Relaxed point defects in LiMoN2 (P63/mmc)

Each is one defect in a periodic cell, named by the atoms that it adds and removes. Nearby atoms may have rearranged, and its site needn't be the most stable one. Unless it was free, the lattice is the bulk crystal's, which may come from another functional.

One N vacancy (Li24Mo24N47, net moment 2 μB), relaxed in r2SCAN:
95
Lattice="-8.6966 -5.021 0 8.6966 -5.021 0 0 0 10.4422" pbc="T T T"
N -4.31 -5.88 1.398
N -1.424 -5.858 1.394
N 1.424 -5.858 1.394
N 4.31 -5.88 1.398
N -7.235 -5.836 1.394
N 7.235 -5.836 1.394
N -5.811 -3.369 1.394
N 5.811 -3.369 1.394
N -2.899 -3.347 1.396
N 0 -3.304 1.398
N 2.899 -3.347 1.396
N 0 -8.368 2.621
Mo -2.894 -6.698 2.623
Mo 2.894 -6.698 2.623
Mo 0 -6.482 2.622
Mo -7.063 -4.29 2.622
Mo 7.063 -4.29 2.622
Mo -4.288 -4.21 2.624
Mo 4.288 -4.21 2.624
Mo -1.457 -4.119 2.624
Mo 1.457 -4.119 2.624
Mo -2.952 -1.713 2.624
Mo 0 -1.668 2.623
Mo 2.952 -1.713 2.624
N -4.311 -5.88 3.849
N 4.311 -5.88 3.849
N 0 -3.304 3.849
N -1.424 -5.858 3.852
N 1.424 -5.858 3.852
N -7.235 -5.835 3.852
N 7.235 -5.835 3.852
N -5.811 -3.369 3.852
N 5.811 -3.369 3.852
N -2.899 -3.347 3.852
N 2.899 -3.347 3.852
Li -5.786 -5.028 5.27
Li -2.92 -5.001 5.25
Li 0 -5.007 5.27
Li 2.92 -5.001 5.25
Li 5.786 -5.028 5.27
Li -4.32 -2.502 5.25
Li -1.456 -2.539 5.25
Li 1.456 -2.539 5.25
Li 4.32 -2.502 5.25
Li -1.592 -7.449 5.358
Li 1.592 -7.449 5.358
Li 0 -0.164 5.358
N -1.442 -9.201 6.617
N 1.442 -9.201 6.617
N -2.912 -6.687 6.632
N 0 -6.703 6.617
N 2.912 -6.687 6.632
N -4.352 -4.179 6.628
N -1.452 -4.19 6.628
N 1.452 -4.19 6.628
N 4.352 -4.179 6.628
N -2.892 -1.673 6.628
N 0 -1.689 6.632
N 2.892 -1.673 6.628
Mo 0 -8.368 7.842
Mo -7.242 -5.858 7.846
Mo -4.351 -5.856 7.846
Mo -1.447 -5.853 7.846
Mo 1.447 -5.853 7.846
Mo 4.351 -5.856 7.846
Mo 7.242 -5.858 7.846
Mo -5.795 -3.352 7.846
Mo 0 -3.35 7.846
Mo 5.795 -3.352 7.846
Mo -2.899 -3.347 7.841
Mo 2.899 -3.347 7.841
N -1.441 -9.2 9.071
N 1.441 -9.2 9.071
N -2.912 -6.687 9.058
N 0 -6.704 9.071
N 2.912 -6.687 9.058
N -4.352 -4.179 9.061
N -1.452 -4.19 9.061
N 1.452 -4.19 9.061
N 4.352 -4.179 9.061
N -2.893 -1.673 9.061
N 0 -1.689 9.058
N 2.893 -1.673 9.061
Li -1.591 -7.45 10.329
Li 1.591 -7.45 10.329
Li 0 -0.163 10.329
Li -5.786 -5.028 10.421
Li -2.919 -5 10.439
Li 0 -5.007 10.421
Li 2.919 -5 10.439
Li 5.786 -5.028 10.421
Li -4.32 -2.503 10.439
Li -1.458 -2.539 10.439
Li 1.458 -2.539 10.439
Li 4.32 -2.503 10.439
